Relaxed crystal structures

Zr5N2 (C2/c), relaxed in PBEsol:
{"group": "C2/c", "cell": {"a": 14.341, "b": 5.482, "c": 6.178, "beta": 104.26}, "sites": [["Zr", "4e", 0, 0.081, 0.25], ["Zr", "8f", 0.1022, 0.4342, 0.9724], ["Zr", "8f", 0.2044, 0.0692, 0.6366], ["N", "8f", 0.1498, 0.2452, 0.3025]]}

Zr54Cu (P-3m1), no spin, relaxed in r2SCAN:
{"group": "P-3m1", "cell": {"a": 9.754, "c": 15.625}, "sites": [["Zr", "6i", 0.1109, 0.8891, 0.4189], ["Zr", "6i", 0.1122, 0.8878, 0.7489], ["Zr", "6i", 0.1215, 0.8785, 0.0978], ["Zr", "6i", 0.2224, 0.7776, 0.5852], ["Zr", "6i", 0.2222, 0.7778, 0.9193], ["Zr", "6i", 0.2247, 0.7753, 0.2575], ["Zr", "6i", 0.4426, 0.5574, 0.0866], ["Zr", "6i", 0.4449, 0.5551, 0.4198], ["Zr", "6i", 0.4448, 0.5552, 0.7524], ["Cu", "1a", 0, 0, 0]]}

Zr54Cu (C2/m), no spin, relaxed in r2SCAN:
{"group": "C2/m", "cell": {"a": 16.928, "b": 9.78, "c": 15.516, "beta": 91.61}, "sites": [["Zr", "4i", 0.0521, 0, 0.245], ["Zr", "4i", 0.0548, 0, 0.5855], ["Zr", "4i", 0.0949, 0, 0.8832], ["Zr", "4i", 0.2724, 0, 0.0838], ["Zr", "4i", 0.275, 0, 0.7537], ["Zr", "4i", 0.2797, 0, 0.4136], ["Zr", "4i", 0.3874, 0, 0.5871], ["Zr", "4i", 0.3892, 0, 0.2473], ["Zr", "4i", 0.397, 0, 0.9147], ["Zr", "8j", 0.0525, 0.329, 0.2511], ["Zr", "8j", 0.0574, 0.3392, 0.5798], ["Zr", "8j", 0.0591, 0.3285, 0.9151], ["Zr", "8j", 0.1073, 0.1611, 0.4178], ["Zr", "8j", 0.1078, 0.1676, 0.0796], ["Zr", "8j", 0.1197, 0.185, 0.7401], ["Zr", "8j", 0.2143, 0.1655, 0.253], ["Zr", "8j", 0.2264, 0.1634, 0.5802], ["Zr", "8j", 0.2304, 0.181, 0.9135], ["Cu", "2a", 0, 0, 0]]}
